Relaxed crystal structures

InBO3 (C2/c), relaxed in r2SCAN:
{"group": "C2/c", "cell": {"a": 10.93, "b": 6.341, "c": 9.384, "beta": 112.05}, "sites": [["In", "4c", 0.25, 0.25, 0], ["In", "8f", 0.086, 0.2561, 0.4986], ["B", "8f", 0.1221, 0.0402, 0.2456], ["B", "4e", 0, 0.6703, 0.25], ["O", "8f", 0.1237, 0.0937, 0.0938], ["O", "8f", 0.2252, 0.0959, 0.3893], ["O", "8f", 0.0516, 0.562, 0.3953], ["O", "8f", 0.3889, 0.306, 0.2544], ["O", "4e", 0, 0.1415, 0.25]]}

InBO3 (C2), relaxed in r2SCAN:
{"group": "C2", "cell": {"a": 11.068, "b": 6.305, "c": 9.439, "beta": 112.3}, "sites": [["In", "4c", 0.0826, 0, 0.2477], ["In", "4c", 0.0944, 0.5122, 0.741], ["In", "4c", 0.2431, 0.503, 0.244], ["B", "2a", 0, 0.5923, 0], ["B", "2b", 0, 0.9215, 0.5], ["B", "4c", 0.1187, 0.2216, 0.9872], ["B", "4c", 0.1228, 0.2946, 0.4999], ["O", "2a", 0, 0.117, 0], ["O", "2b", 0, 0.3939, 0.5], ["O", "4c", 0.0216, 0.8079, 0.6402], ["O", "4c", 0.0781, 0.7042, 0.136], ["O", "4c", 0.0925, 0.4527, 0.9602], ["O", "4c", 0.1181, 0.0613, 0.5287], ["O", "4c", 0.1219, 0.3257, 0.3461], ["O", "4c", 0.1265, 0.1445, 0.846], ["O", "4c", 0.2229, 0.3847, 0.6338], ["O", "4c", 0.2254, 0.1941, 0.1352]]}

InAlO3 (R32), relaxed in r2SCAN:
{"group": "R32", "cell": {"a": 5.178, "c": 13.598}, "sites": [["In", "6c", 0, 0, 0.1074], ["Al", "6c", 0, 0, 0.3973], ["O", "9d", 0.3381, 0, 0], ["O", "9e", 0.7295, 0, 0.5]]}
